Relaxed structures from a DFT study of a Si dangling bond (backed by two N and one O) near the interface of Si4O5N2 on Si(001)

They can include metastable forms and reference structures, such as a clean host or a free molecule. Learned potentials proposed many of the starting structures, and made any amorphous part.

A reaction's end (H7N22O54Si154, net moment 1 μB), relaxed in r2SCAN:
237
Lattice="11.5491 0 0 0 11.5491 0 -0.5436 -0.5228 28.8671" pbc="T T T"
O 10.909 7.29 0.158
O 3.306 11.324 0.321
O 0.397 11.35 0.297
Si 10.302 11.416 0.497
Si 9.299 3.842 0.567
O 5.154 6.024 0.59
Si 4.575 7.534 0.649
Si 4.949 11.251 0.621
Si 2.198 3.558 0.653
Si 5.199 3.283 0.823
Si 9.465 7.446 0.998
Si 2.274 7.587 1.011
Si 1.848 11.351 1.117
Si 9.562 1.788 1.809
O 5.554 8.071 1.837
Si 5.473 5.235 2.036
Si 1.793 5.525 2.02
Si 9.552 9.578 1.957
Si 5.487 1.456 2.132
Si 1.839 1.826 2.231
Si 9.377 5.516 2.226
Si 5.534 9.663 2.284
Si 1.819 9.421 2.375
Si 7.584 1.719 3.262
Si 11.354 1.858 3.41
Si 7.39 5.603 3.417
Si 11.403 5.558 3.425
Si 7.617 9.651 3.388
Si 3.649 5.559 3.504
Si 11.339 9.453 3.51
Si 3.698 1.723 3.629
Si 3.688 9.566 3.738
Si 7.496 3.648 4.734
Si 7.498 7.609 4.704
Si 7.583 -0.067 4.818
Si 11.355 7.498 4.811
Si 11.362 11.447 4.782
Si 3.699 3.685 4.914
Si 11.378 3.702 4.858
Si 3.698 7.512 4.873
Si 3.641 11.447 5.051
Si 9.407 7.532 6.136
Si 9.477 -0.107 6.193
Si 1.745 3.682 6.236
Si 5.643 3.671 6.216
Si 9.414 3.7 6.163
Si 1.735 7.534 6.186
Si 5.64 7.556 6.184
Si 5.657 11.426 6.221
Si 1.666 -0.114 6.254
Si 9.418 5.629 7.541
Si 1.708 9.475 7.537
Si 9.444 9.478 7.511
Si 1.722 1.781 7.615
Si 5.626 1.766 7.594
Si 9.454 1.793 7.572
Si 1.744 5.628 7.578
Si 5.649 5.626 7.552
Si 5.617 9.481 7.552
Si 3.68 1.754 8.923
Si 7.536 1.76 8.946
Si 3.698 5.634 8.916
Si 11.354 5.632 8.927
Si 3.648 9.496 8.872
Si 7.538 9.49 8.912
Si 11.356 9.486 8.907
Si 11.363 1.781 8.963
Si 7.533 5.631 8.95
Si -0.176 -0.161 10.317
Si 3.66 -0.167 10.286
Si 7.524 -0.159 10.323
Si -0.176 3.699 10.299
Si 3.686 3.68 10.263
Si 7.522 3.684 10.279
Si -0.174 7.587 10.276
Si 3.661 7.597 10.256
Si 7.532 7.583 10.283
Si 9.435 3.65 11.624
Si 1.773 3.662 11.637
Si 5.599 3.689 11.634
Si 9.462 7.608 11.634
Si 5.583 7.662 11.613
Si 1.765 -0.169 11.69
Si 5.566 -0.159 11.667
Si 9.454 -0.154 11.689
Si 1.749 7.561 11.657
Si 9.475 5.619 12.853
Si 5.538 5.699 12.855
Si 5.564 1.761 13.021
Si 1.756 5.589 12.966
Si 1.749 1.759 13.061
Si 9.443 1.764 13.061
Si 1.806 9.464 13.083
Si 5.617 9.524 13.117
Si 9.447 9.494 13.082
Si 7.511 5.783 14.06
Si -0.213 5.44 14.253
Si 3.694 5.676 14.316
Si -0.18 1.713 14.441
Si 7.48 1.728 14.389
Si 3.675 1.815 14.442
Si -0.15 9.422 14.401
Si 3.715 9.461 14.534
Si 7.555 9.622 14.527
Si 7.324 3.862 15.297
Si -0.124 7.366 15.529
Si 7.519 7.552 15.621
Si -0.177 -0.232 15.809
Si 3.739 -0.098 15.823
Si -0.263 3.614 15.84
Si 3.612 3.81 15.755
Si 3.732 7.475 15.883
Si 7.626 -0.013 16.064
Si 9.067 3.858 16.755
Si 5.621 4.447 16.816
Si 9.491 7.085 16.78
Si 1.681 6.88 16.936
Si 1.752 0.173 17.032
H 1.734 1.672 17.049
Si 5.765 6.801 16.984
Si 1.702 4.372 17.073
Si 5.585 -0.043 17.318
N 9.292 5.428 17.415
Si 9.692 -0.038 17.477
O 8.305 2.76 17.79
O 1.367 7.844 18.237
O 5.365 10.105 18.21
N 5.657 1.338 18.442
O 6.039 3.949 18.361
N 9.792 7.629 18.418
O 10.247 1.12 18.535
O 9.505 10.229 18.458
Si 6.904 2.597 18.619
O 1.982 3.707 18.557
O 6.24 6.972 18.563
Si 9.713 6.002 18.949
Si 1.85 -0.06 19.369
Si 9.408 8.934 19.421
O 11.145 5.434 19.459
N 3.566 -0.112 19.622
O 3.418 8.659 19.566
Si 4.432 9.93 19.555
Si 1.81 8.369 19.695
Si 4.544 1.312 19.803
Si 7.141 7.065 19.919
Si 10.872 1.317 20.04
N 1.049 1.481 19.958
Si 1.926 3.033 20.036
N 7.813 8.676 19.999
O 7.405 2.322 20.124
N 8.498 5.916 20.126
N 1.192 9.985 20.065
N 3.487 2.517 20.576
O 1.361 7.095 20.686
O 7.561 -0.301 20.805
Si 0.449 5.695 20.822
O 10.382 9.017 20.77
O 5.419 9.698 20.814
O 10.605 -0.013 20.911
O 10.15 2.496 20.896
O 1.328 4.287 20.982
Si 7.024 9.742 21.065
Si 7.052 1.182 21.246
Si -0.098 10.19 21.189
N 5.371 1.154 21.358
Si 9.015 5.635 21.734
H 5.464 4.393 21.777
N 10.75 5.867 22.03
H 2.902 0.52 22.096
Si 3.881 1.61 22.083
O 8.631 4.147 22.23
H 5.451 4.97 22.247
Si 9.26 2.665 22.267
O 8.006 1.642 22.466
O 8.074 6.677 22.547
O 7.329 9.269 22.598
O 0.54 10.375 22.679
Si 7.221 7.814 23.307
O 5.631 7.437 23.353
O 10.19 2.444 23.561
O 3.946 2.05 23.654
H 1.249 4.722 23.739
Si 10.961 6.163 23.718
O 10.801 7.748 24.068
Si 1.011 10.892 24.17
H 7.069 4.381 24.325
N 0.861 5.462 24.309
O 3.222 8.094 24.334
O 2.52 -0.069 24.375
O 9.643 5.538 24.451
O 0.062 0.557 24.64
Si 4.704 7.516 24.68
Si 3.583 1.041 24.92
Si 10.491 1.672 24.944
N 7.828 7.747 24.911
N 0.878 9.486 25.131
N 7.107 4.949 25.16
Si 8.38 6.085 25.311
Si 10.905 8.757 25.342
O 4.918 0.274 25.422
O 4.601 6.028 25.36
O 9.787 9.917 25.427
Si 2.196 8.504 25.545
O 9.209 0.926 25.598
N 5.376 8.622 25.816
O 10.999 2.792 25.98
Si 1.349 5.55 25.964
Si 7.058 8.833 26.027
N 7.272 10.556 26.019
O 3.029 1.95 26.139
Si 5.731 5.144 26.157
O 1.811 7.078 26.217
Si 8.9 11.02 26.238
O 2.477 4.471 26.393
Si 5.934 -0.078 26.654
O 10.879 7.915 26.718
O 2.959 9.381 26.656
N 5.097 3.673 26.79
N 8.867 6.156 26.937
Si 3.403 3.288 27.014
N 0.004 5.258 27.007
Si 4.455 9.103 27.171
O 6.494 1.3 27.302
Si -0.394 3.62 27.351
O 6.29 6.036 27.407
Si 10.455 6.511 27.421
O 7.454 8.382 27.544
O 9.227 11.014 27.831
Si 6.081 2.756 27.924
Si 7.622 6.795 27.941
N 5.102 10.54 27.88
O 0.725 2.833 28.199
O 4.38 7.888 28.218
O 9.893 3.601 28.327
O 7.434 3.451 28.473
H 1.206 7.309 28.525
N 3.192 2.989 28.73

A reaction's end (H7N22O54Si154, net moment 1 μB), relaxed in r2SCAN:
237
Lattice="11.5491 0 0 0 11.5491 0 -0.5436 -0.5228 28.8671" pbc="T T T"
O 10.901 7.289 0.157
O 0.396 11.348 0.284
O 3.302 11.322 0.31
Si 10.302 11.416 0.498
Si 9.291 3.84 0.574
O 5.158 6.021 0.586
Si 4.575 7.53 0.646
Si 4.943 11.25 0.623
Si 2.196 3.558 0.661
Si 5.196 3.283 0.829
Si 9.458 7.445 1.003
Si 2.274 7.583 1.01
Si 1.845 11.349 1.112
Si 9.556 1.784 1.808
O 5.559 8.074 1.824
Si 5.471 5.235 2.037
Si 1.788 5.524 2.022
Si 9.546 9.579 1.956
Si 5.483 1.453 2.132
Si 1.834 1.822 2.229
Si 9.369 5.514 2.229
Si 5.532 9.662 2.283
Si 1.815 9.421 2.371
Si 7.58 1.717 3.26
Si 11.349 1.854 3.408
Si 7.384 5.603 3.421
Si 11.396 5.558 3.425
Si 7.613 9.652 3.389
Si 3.646 5.557 3.503
Si 11.335 9.45 3.508
Si 3.693 1.721 3.627
Si 3.685 9.563 3.733
Si 7.488 3.645 4.737
Si 7.495 7.609 4.707
Si 7.579 -0.068 4.82
Si 11.349 7.496 4.812
Si 11.357 11.443 4.781
Si 3.693 3.683 4.914
Si 11.37 3.7 4.856
Si 3.692 7.511 4.873
Si 3.638 11.444 5.049
Si 9.403 7.531 6.139
Si 9.473 -0.109 6.195
Si 1.738 3.68 6.234
Si 5.636 3.671 6.218
Si 9.407 3.698 6.163
Si 1.729 7.532 6.186
Si 5.635 7.556 6.184
Si 5.652 11.426 6.224
Si 1.662 11.429 6.251
Si 5.641 5.626 7.549
Si 9.415 5.627 7.54
Si 1.703 9.471 7.535
Si 9.439 9.476 7.511
Si 1.715 1.777 7.608
Si 5.616 1.766 7.598
Si 9.448 1.791 7.572
Si 1.738 5.626 7.574
Si 5.611 9.481 7.552
Si 3.665 1.751 8.924
Si 7.529 1.76 8.947
Si 3.692 5.634 8.914
Si 7.527 5.631 8.948
Si 11.35 5.631 8.927
Si 3.642 9.492 8.873
Si 7.532 9.49 8.91
Si 11.352 9.485 8.908
Si 11.359 1.779 8.961
Si -0.182 -0.161 10.319
Si 3.651 -0.173 10.287
Si 7.516 -0.163 10.324
Si -0.176 3.698 10.298
Si 3.672 3.68 10.259
Si 7.514 3.686 10.278
Si -0.178 7.585 10.277
Si 3.652 7.593 10.258
Si 7.524 7.583 10.282
Si 9.433 3.648 11.617
Si 1.766 3.676 11.643
Si 5.583 3.679 11.622
Si 9.456 7.609 11.628
Si 5.575 7.658 11.608
Si 1.758 -0.172 11.692
Si 5.556 -0.165 11.665
Si 9.448 -0.154 11.688
Si 1.743 7.564 11.658
Si 9.473 5.619 12.845
Si 5.502 5.687 12.836
Si 1.765 1.765 13.048
Si 5.56 1.755 13.016
Si 1.738 5.606 12.986
Si 9.44 1.766 13.056
Si 1.797 9.46 13.088
Si 5.605 9.519 13.116
Si 9.441 9.493 13.083
Si 7.483 5.74 14.015
Si -0.237 5.467 14.283
Si 3.683 5.686 14.337
Si -0.166 1.729 14.411
Si 7.479 1.718 14.388
Si 3.682 1.823 14.447
Si -0.162 9.429 14.414
Si 3.704 9.466 14.542
Si 7.549 9.617 14.525
Si 7.304 3.852 15.298
Si 7.452 7.51 15.547
Si -0.156 7.393 15.59
Si -0.154 -0.199 15.782
Si 3.752 -0.091 15.826
Si -0.247 3.608 15.825
Si 3.612 3.812 15.768
Si 3.698 7.492 15.909
Si 7.639 -0.029 16.066
Si 9.079 3.793 16.711
Si 9.39 7.021 16.706
Si 5.618 4.45 16.833
Si 1.763 0.188 17.031
Si 5.746 6.797 16.973
Si 1.655 6.881 16.972
H 1.742 1.686 17.076
Si 1.698 4.38 17.072
Si 5.602 -0.034 17.315
Si 9.734 -0.009 17.438
N 9.32 5.37 17.397
O 8.313 2.739 17.788
O 5.406 10.115 18.226
O 1.3 7.843 18.289
N 5.668 1.346 18.449
O 6.061 3.958 18.377
O 9.683 10.194 18.392
N 9.349 7.564 18.466
O 10.239 1.119 18.554
Si 6.915 2.598 18.621
O 1.963 3.716 18.566
O 6.355 7.025 18.554
Si 9.756 5.884 18.927
Si 1.87 -0.046 19.363
O -0.313 5.558 19.423
Si 7.714 7.227 19.367
O 3.437 8.66 19.525
Si 9.46 9.034 19.455
Si 4.447 9.939 19.544
N 3.585 -0.103 19.62
Si 1.836 8.38 19.713
Si 4.552 1.327 19.804
Si 10.876 1.311 20.049
N 1.052 1.483 19.974
Si 1.923 3.042 20.04
O 7.418 2.332 20.131
N 8.525 5.856 20.105
N 7.871 8.764 20.058
N 1.243 10.001 20.087
N 3.486 2.528 20.578
O 1.413 7.119 20.74
O 10.477 8.989 20.739
O 7.553 -0.284 20.834
Si 0.483 5.734 20.85
O 5.414 9.679 20.819
O 10.607 -0.039 20.902
O 10.153 2.487 20.911
H 5.391 5.094 20.893
O 1.316 4.301 20.987
Si 7 9.773 21.116
Si -0.039 10.205 21.201
Si 7.048 1.209 21.26
N 5.37 1.169 21.364
H 5.327 5.544 21.482
Si 8.996 5.646 21.739
N 10.74 5.887 22.016
H 2.904 0.526 22.094
Si 3.877 1.621 22.087
O 8.629 4.155 22.231
Si 9.262 2.673 22.281
O 8.002 1.66 22.483
O 8.024 6.714 22.466
O 7.309 9.286 22.632
O 0.558 10.388 22.694
O 5.615 7.438 23.341
Si 7.205 7.813 23.313
O 10.193 2.455 23.57
O 3.942 2.061 23.655
Si 10.952 6.172 23.714
H 1.154 4.644 23.777
O 10.808 7.755 24.066
Si 1.018 10.903 24.194
H 7.07 4.359 24.331
N 0.844 5.454 24.301
O 3.215 8.097 24.328
O 2.526 -0.062 24.38
O 9.61 5.553 24.407
O 0.063 0.568 24.645
Si 4.694 7.515 24.678
Si 3.587 1.051 24.927
N 7.822 7.738 24.903
Si 10.488 1.677 24.957
N 0.875 9.493 25.14
N 7.097 4.946 25.153
Si 8.368 6.08 25.314
Si 10.902 8.762 25.347
O 4.923 0.281 25.417
O 4.595 6.027 25.353
O 9.782 9.918 25.419
Si 2.193 8.504 25.544
O 9.204 0.924 25.593
N 5.372 8.62 25.808
O 10.991 2.799 25.986
Si 1.339 5.545 25.962
Si 7.053 8.832 26.024
N 7.269 10.553 26.014
O 3.025 1.953 26.142
Si 5.721 5.141 26.156
O 1.797 7.075 26.197
Si 8.895 11.018 26.24
O 2.471 4.468 26.383
Si 5.933 -0.079 26.656
O 10.871 7.915 26.716
O 2.959 9.376 26.653
N 5.091 3.672 26.788
N 8.866 6.151 26.93
Si 3.397 3.291 27.022
N -0.001 5.258 27.007
Si 4.455 9.099 27.171
O 6.492 1.301 27.299
Si -0.397 3.621 27.364
O 6.29 6.039 27.394
Si 10.452 6.511 27.424
O 7.458 8.377 27.534
O 9.226 11.011 27.828
Si 6.077 2.755 27.93
Si 7.622 6.791 27.942
N 5.1 10.537 27.875
O 0.729 2.834 28.197
O 4.377 7.876 28.205
O 9.89 3.605 28.335
O 7.435 3.452 28.462
H 1.207 7.302 28.522
N 3.19 2.993 28.732

A reaction's end (H7N22O54Si154, net moment 1 μB), relaxed in r2SCAN:
237
Lattice="11.5491 0 0 0 11.5491 0 -0.5436 -0.5228 28.8671" pbc="T T T"
O 10.908 7.297 0.162
O 3.301 11.329 0.323
O 0.393 11.355 0.298
Si 10.298 11.422 0.498
Si 9.295 3.848 0.567
O 5.147 6.028 0.591
Si 4.944 11.257 0.624
Si 2.192 3.562 0.653
Si 4.569 7.539 0.651
Si 5.192 3.288 0.824
Si 9.464 7.452 1.003
Si 2.269 7.592 1.012
Si 1.843 11.356 1.119
Si 9.557 1.793 1.809
O 5.55 8.076 1.838
Si 5.467 5.24 2.036
Si 1.788 5.53 2.02
Si 9.548 9.584 1.958
Si 5.482 1.461 2.134
Si 1.834 1.831 2.231
Si 9.374 5.52 2.227
Si 5.53 9.667 2.285
Si 1.814 9.427 2.376
Si 7.58 1.724 3.262
Si 11.349 1.863 3.41
Si 7.385 5.608 3.416
Si 11.399 5.563 3.426
Si 7.612 9.656 3.389
Si 3.644 5.564 3.504
Si 11.334 9.459 3.512
Si 3.693 1.728 3.629
Si 3.684 9.57 3.737
Si 7.491 3.653 4.734
Si 7.493 7.614 4.704
Si 7.578 -0.062 4.818
Si 11.35 7.503 4.811
Si 11.358 11.452 4.782
Si 3.694 3.69 4.914
Si 11.373 3.707 4.858
Si 3.693 7.517 4.872
Si 3.636 11.451 5.05
Si 9.402 7.536 6.136
Si 9.472 -0.102 6.192
Si 1.74 3.687 6.236
Si 5.638 3.676 6.215
Si 9.409 3.704 6.163
Si 1.73 7.538 6.186
Si 5.635 7.56 6.184
Si 5.652 11.431 6.221
Si 1.662 -0.109 6.253
Si 9.413 5.634 7.54
Si 1.703 9.479 7.535
Si 9.439 9.483 7.51
Si 1.718 1.786 7.613
Si 5.62 1.771 7.593
Si 9.449 1.797 7.571
Si 1.739 5.633 7.577
Si 5.643 5.631 7.552
Si 5.612 9.486 7.551
Si 3.674 1.759 8.921
Si 7.531 1.765 8.944
Si 3.692 5.638 8.915
Si 7.528 5.635 8.95
Si 11.349 5.637 8.926
Si 3.643 9.501 8.871
Si 7.533 9.495 8.91
Si 11.352 9.49 8.904
Si 11.359 1.785 8.959
Si -0.18 -0.156 10.313
Si 3.654 -0.162 10.284
Si 7.519 -0.154 10.321
Si -0.18 3.702 10.296
Si 3.68 3.683 10.261
Si 7.517 3.688 10.277
Si -0.179 7.592 10.273
Si 3.656 7.602 10.254
Si 7.527 7.588 10.281
Si 1.766 3.666 11.637
Si 5.593 3.692 11.631
Si 9.432 3.651 11.62
Si 9.458 7.613 11.63
Si 5.578 7.667 11.611
Si 1.759 -0.164 11.688
Si 5.56 -0.153 11.664
Si 9.451 -0.148 11.684
Si 1.743 7.566 11.656
Si 9.475 5.621 12.845
Si 5.532 5.703 12.85
Si 5.558 1.765 13.019
Si 1.751 5.594 12.965
Si 1.741 1.762 13.061
Si 9.438 1.767 13.058
Si 1.799 9.469 13.081
Si 5.61 9.53 13.113
Si 9.444 9.501 13.077
Si 7.511 5.782 14.046
Si -0.219 5.445 14.252
Si 3.689 5.681 14.313
Si -0.189 1.715 14.444
Si 7.475 1.732 14.385
Si 3.669 1.819 14.441
Si -0.157 9.426 14.401
Si 3.708 9.467 14.531
Si 7.551 9.632 14.518
Si 7.323 3.866 15.29
Si -0.131 7.37 15.531
Si 7.524 7.556 15.595
Si -0.189 -0.231 15.814
Si 3.731 -0.094 15.822
Si -0.269 3.619 15.839
Si 3.606 3.815 15.752
Si 3.728 7.481 15.878
Si 7.616 -0.008 16.062
Si 9.062 3.865 16.753
Si 5.618 4.451 16.806
Si 9.482 7.091 16.779
Si 1.678 6.887 16.933
Si 1.742 0.179 17.032
H 1.725 1.678 17.046
Si 5.774 6.805 16.953
Si 1.697 4.378 17.07
Si 5.576 -0.036 17.318
N 9.281 5.434 17.416
Si 9.676 -0.035 17.482
O 8.299 2.766 17.786
O 1.362 7.852 18.235
O 5.357 10.115 18.217
N 5.647 1.348 18.439
O 6.036 3.959 18.354
N 9.768 7.639 18.42
O 10.239 1.123 18.536
O 6.275 6.979 18.512
O 9.467 10.239 18.468
Si 6.897 2.605 18.614
O 1.976 3.715 18.556
Si 9.695 6.01 18.951
Si 1.839 -0.051 19.368
Si 9.38 8.94 19.428
O 11.127 5.444 19.462
N 3.555 -0.101 19.624
O 3.408 8.67 19.569
Si 4.422 9.942 19.56
Si 1.799 8.378 19.693
Si 4.536 1.323 19.802
Si 7.129 7.063 19.891
Si 10.863 1.327 20.041
N 1.041 1.491 19.958
Si 1.918 3.043 20.035
N 7.792 8.666 20.019
O 7.401 2.323 20.118
N 8.477 5.925 20.127
N 1.178 9.994 20.062
N 3.48 2.53 20.576
O 1.349 7.104 20.684
O 7.553 -0.299 20.812
Si 0.438 5.704 20.821
O 10.363 9.03 20.77
O 5.405 9.706 20.821
O 10.597 -0.001 20.916
O 10.141 2.508 20.895
H 6.135 6.834 20.94
O 1.319 4.298 20.979
Si 7.01 9.747 21.076
Si 7.044 1.188 21.244
Si -0.111 10.199 21.188
N 5.364 1.16 21.354
Si 9.006 5.649 21.734
H 5.597 4.248 22.027
N 10.742 5.874 22.031
H 2.895 0.537 22.096
Si 3.878 1.624 22.084
O 8.62 4.159 22.23
Si 9.251 2.677 22.266
O 7.997 1.653 22.464
O 8.091 6.698 22.562
O 7.314 9.276 22.61
O 0.532 10.38 22.677
Si 7.224 7.822 23.323
O 5.636 7.435 23.369
O 10.18 2.454 23.56
O 3.945 2.058 23.656
H 1.242 4.726 23.741
Si 10.954 6.169 23.72
O 10.795 7.755 24.07
Si 1.005 10.899 24.167
H 7.061 4.395 24.328
N 0.855 5.469 24.309
O 3.222 8.1 24.337
O 2.514 -0.061 24.372
O 9.642 5.542 24.462
O 0.055 0.565 24.634
Si 4.702 7.52 24.689
Si 3.578 1.047 24.921
Si 10.485 1.68 24.942
N 7.83 7.756 24.924
N 0.874 9.493 25.13
N 7.103 4.958 25.167
Si 8.378 6.091 25.32
Si 10.9 8.764 25.343
O 4.913 0.279 25.423
O 4.593 6.034 25.372
O 9.784 9.926 25.428
Si 2.192 8.51 25.545
O 9.204 0.933 25.597
N 5.373 8.627 25.823
O 10.996 2.798 25.978
Si 1.344 5.556 25.965
Si 7.054 8.839 26.038
N 7.268 10.561 26.024
O 3.025 1.956 26.14
Si 5.726 5.151 26.165
O 1.805 7.085 26.216
Si 8.896 11.027 26.239
O 2.472 4.476 26.393
Si 5.929 -0.073 26.656
O 10.873 7.922 26.719
O 2.954 9.388 26.656
N 5.092 3.679 26.793
N 8.863 6.16 26.945
Si 3.398 3.294 27.015
N 0 5.265 27.009
Si 4.449 9.11 27.174
O 6.488 1.306 27.303
Si -0.399 3.625 27.35
O 6.287 6.041 27.415
Si 10.452 6.518 27.425
O 7.449 8.388 27.556
O 9.224 11.023 27.832
Si 6.076 2.761 27.927
Si 7.619 6.801 27.949
N 5.096 10.546 27.882
O 0.72 2.838 28.198
O 4.371 7.895 28.221
O 9.887 3.605 28.325
O 7.429 3.456 28.475
H 1.204 7.314 28.525
N 3.187 2.994 28.73

A reaction's end (H7N22O54Si154, net moment 1 μB), relaxed in HSE06:
237
Lattice="11.5491 0 0 0 11.5491 0 -0.5436 -0.5228 28.8671" pbc="T T T"
O 10.919 7.273 0.16
O 0.4 11.346 0.329
O 3.309 11.313 0.345
Si 10.308 11.409 0.524
Si 9.309 3.824 0.576
O 5.161 6.024 0.616
Si 4.949 11.242 0.634
Si 2.206 3.558 0.668
Si 4.583 7.532 0.679
Si 5.191 3.284 0.834
Si 9.48 7.437 0.999
Si 2.284 7.577 1.043
Si 1.853 11.345 1.139
Si 9.575 1.78 1.833
O 5.561 8.069 1.864
Si 1.808 5.516 2.048
Si 9.565 9.566 1.974
Si 5.49 1.454 2.139
Si 5.476 5.231 2.055
Si 1.852 1.823 2.245
Si 9.389 5.507 2.23
Si 5.541 9.659 2.303
Si 1.826 9.417 2.397
Si 7.591 1.713 3.272
Si 11.367 1.853 3.426
Si 7.402 5.593 3.427
Si 11.411 5.55 3.44
Si 7.628 9.643 3.4
Si 3.66 5.555 3.527
Si 11.346 9.446 3.53
Si 3.709 1.718 3.644
Si 3.697 9.562 3.755
Si 7.507 3.639 4.745
Si 7.509 7.601 4.713
Si 7.593 -0.073 4.827
Si 11.364 7.489 4.825
Si 11.373 11.442 4.794
Si 3.711 3.678 4.93
Si 11.387 3.697 4.873
Si 3.708 7.509 4.889
Si 3.651 11.444 5.067
Si 9.415 7.525 6.147
Si 9.487 -0.111 6.202
Si 1.756 3.677 6.248
Si 5.656 3.665 6.228
Si 9.423 3.692 6.174
Si 1.744 7.527 6.198
Si 5.652 7.55 6.194
Si 5.67 11.42 6.231
Si 1.675 11.43 6.265
Si 9.428 5.622 7.55
Si 1.718 9.469 7.545
Si 9.454 9.473 7.518
Si 1.732 1.775 7.624
Si 5.638 1.759 7.604
Si 9.464 1.786 7.581
Si 1.755 5.622 7.588
Si 5.66 5.621 7.561
Si 5.629 9.476 7.561
Si 3.691 1.747 8.929
Si 3.71 5.629 8.923
Si 11.363 5.627 8.934
Si 3.659 9.491 8.877
Si 7.55 9.485 8.918
Si 11.366 9.481 8.912
Si 7.548 1.753 8.954
Si 11.373 1.775 8.97
Si 7.544 5.626 8.958
Si -0.165 -0.167 10.322
Si 3.671 -0.173 10.291
Si 7.536 -0.165 10.329
Si -0.165 3.694 10.303
Si 3.697 3.674 10.265
Si 7.533 3.678 10.283
Si -0.164 7.583 10.279
Si 3.671 7.593 10.259
Si 7.543 7.579 10.288
Si 9.446 3.644 11.626
Si 1.784 3.658 11.638
Si 5.61 3.681 11.634
Si 9.473 7.605 11.636
Si 5.593 7.658 11.614
Si 1.776 -0.174 11.693
Si 5.577 -0.166 11.67
Si 9.466 -0.159 11.693
Si 1.759 7.558 11.659
Si 5.548 5.692 12.848
Si 9.489 5.615 12.851
Si 5.576 1.755 13.021
Si 1.768 5.586 12.965
Si 1.76 1.756 13.06
Si 9.454 1.76 13.061
Si 1.815 9.458 13.085
Si 5.628 9.518 13.119
Si 9.457 9.49 13.085
Si 7.521 5.778 14.049
Si -0.201 5.437 14.25
Si 3.708 5.669 14.31
Si -0.169 1.712 14.439
Si 7.492 1.723 14.387
Si 3.687 1.81 14.439
Si -0.14 9.418 14.404
Si 3.725 9.453 14.533
Si 7.565 9.618 14.528
Si 7.338 3.861 15.288
Si -0.112 7.36 15.531
Si 7.533 7.54 15.609
Si 3.624 3.806 15.747
Si -0.169 -0.231 15.805
Si 3.745 -0.103 15.817
Si -0.254 3.615 15.834
Si 3.75 7.462 15.875
Si 7.631 -0.016 16.062
Si 9.075 3.856 16.75
Si 5.633 4.443 16.803
Si 9.499 7.071 16.774
Si 1.701 6.869 16.926
Si 1.759 0.184 17.023
H 1.743 1.684 17.021
Si 5.785 6.792 16.978
Si 1.715 4.365 17.064
Si 5.585 -0.042 17.316
N 9.304 5.421 17.419
Si 9.699 -0.038 17.474
O 8.305 2.752 17.77
O 1.404 7.827 18.232
O 5.366 10.111 18.208
O 6.045 3.938 18.343
N 5.656 1.339 18.433
N 9.786 7.627 18.407
O 9.512 10.224 18.441
O 10.25 1.111 18.539
O 1.988 3.704 18.549
Si 6.908 2.59 18.605
O 6.268 6.97 18.551
Si 9.718 6.006 18.95
Si 1.858 -0.058 19.359
Si 9.417 8.936 19.411
O 11.147 5.446 19.465
N 3.572 -0.108 19.615
O 3.433 8.664 19.571
Si 4.44 9.937 19.554
Si 1.829 8.364 19.689
Si 4.548 1.316 19.795
N 1.056 1.48 19.948
Si 7.159 7.074 19.912
Si 10.881 1.307 20.04
Si 1.928 3.033 20.028
N 7.826 8.685 19.998
N 1.208 9.982 20.049
O 7.414 2.308 20.105
N 8.51 5.928 20.132
N 3.487 2.514 20.573
O 1.371 7.098 20.682
O 10.402 9.016 20.748
O 7.567 -0.303 20.826
Si 0.457 5.702 20.821
O 5.429 9.704 20.808
O 10.629 -0.024 20.908
O 10.16 2.472 20.912
O 1.331 4.29 20.97
Si 7.031 9.74 21.069
Si 7.054 1.184 21.237
Si -0.076 10.18 21.178
N 5.375 1.161 21.343
H 4.38 5.047 21.307
H 4.604 5.693 21.606
Si 9.027 5.64 21.738
N 10.761 5.878 22.034
H 2.913 0.507 22.088
Si 3.886 1.602 22.075
O 8.654 4.147 22.22
Si 9.264 2.659 22.273
O 7.994 1.658 22.46
O 8.071 6.668 22.552
O 7.325 9.253 22.597
O 0.561 10.356 22.669
Si 7.217 7.803 23.31
O 5.628 7.433 23.364
O 3.959 2.033 23.646
O 10.169 2.428 23.58
H 1.279 4.754 23.725
Si 10.963 6.164 23.724
O 10.8 7.744 24.087
Si 1.017 10.878 24.162
H 7.078 4.372 24.343
N 0.856 5.455 24.317
O 2.516 -0.063 24.371
O 9.641 5.54 24.445
O 3.23 8.077 24.351
O 0.052 0.533 24.621
Si 4.712 7.506 24.697
Si 3.591 1.035 24.917
N 7.821 7.741 24.914
Si 10.493 1.649 24.953
N 0.888 9.475 25.13
N 7.118 4.944 25.174
Si 8.383 6.087 25.312
O 4.915 0.256 25.427
O 4.62 6.022 25.378
Si 10.916 8.748 25.36
O 9.791 9.896 25.47
O 9.222 0.903 25.622
Si 2.201 8.486 25.555
N 5.377 8.613 25.833
O 11.019 2.756 25.993
Si 1.35 5.536 25.968
Si 7.058 8.825 26.037
N 7.274 10.547 26.04
O 3.051 1.952 26.134
Si 5.747 5.139 26.174
O 1.815 7.061 26.224
Si 8.904 11.004 26.27
O 2.481 4.46 26.394
Si 5.927 -0.091 26.663
O 10.906 7.9 26.73
O 2.961 9.356 26.671
N 5.106 3.672 26.806
N 8.88 6.161 26.933
Si 3.412 3.286 27.018
N 0.004 5.238 27.006
Si 4.456 9.09 27.189
O 6.472 1.29 27.311
Si -0.394 3.6 27.356
O 6.31 6.022 27.425
Si 10.467 6.499 27.424
O 7.46 8.372 27.549
Si 6.076 2.745 27.94
Si 7.64 6.791 27.942
N 5.097 10.53 27.892
O 9.226 11.004 27.862
O 0.717 2.836 28.23
O 4.383 7.889 28.249
O 9.88 3.578 28.313
O 7.43 3.416 28.507
H 1.22 7.282 28.553
N 3.192 2.99 28.733
